Relaxed crystal structures

Cu2As (P4/nmm), relaxed in PBE:
{"group": "P4/nmm", "origin": 2, "cell": {"a": 3.822, "c": 5.928}, "sites": [["Cu", "2a", 0.75, 0.25, 0], ["Cu", "2c", 0.25, 0.25, 0.2994], ["As", "2c", 0.25, 0.25, 0.7119]]}

CsRuAs (P4/nmm), relaxed in PBE:
{"group": "P4/nmm", "origin": 2, "cell": {"a": 4.18, "c": 12.439}, "sites": [["Ru", "2a", 0.75, 0.25, 0], ["Cs", "2c", 0.25, 0.25, 0.2661], ["As", "2c", 0.25, 0.25, 0.8973]]}

CsIrSn (P4/nmm), relaxed in PBE:
{"group": "P4/nmm", "origin": 2, "cell": {"a": 4.51, "c": 10.143}, "sites": [["Ir", "2a", 0.75, 0.25, 0], ["Cs", "2c", 0.25, 0.25, 0.3207], ["Sn", "2c", 0.25, 0.25, 0.8617]]}

RbIrGe (P4/nmm), relaxed in PBE:
{"group": "P4/nmm", "origin": 2, "cell": {"a": 4.199, "c": 11.189}, "sites": [["Ir", "2a", 0.75, 0.25, 0], ["Rb", "2c", 0.25, 0.25, 0.2808], ["Ge", "2c", 0.25, 0.25, 0.8826]]}

CsPtGa (P4/nmm), relaxed in PBE:
{"group": "P4/nmm", "origin": 2, "cell": {"a": 4.215, "c": 12.809}, "sites": [["Pt", "2a", 0.75, 0.25, 0], ["Cs", "2c", 0.25, 0.25, 0.2753], ["Ga", "2c", 0.25, 0.25, 0.8885]]}
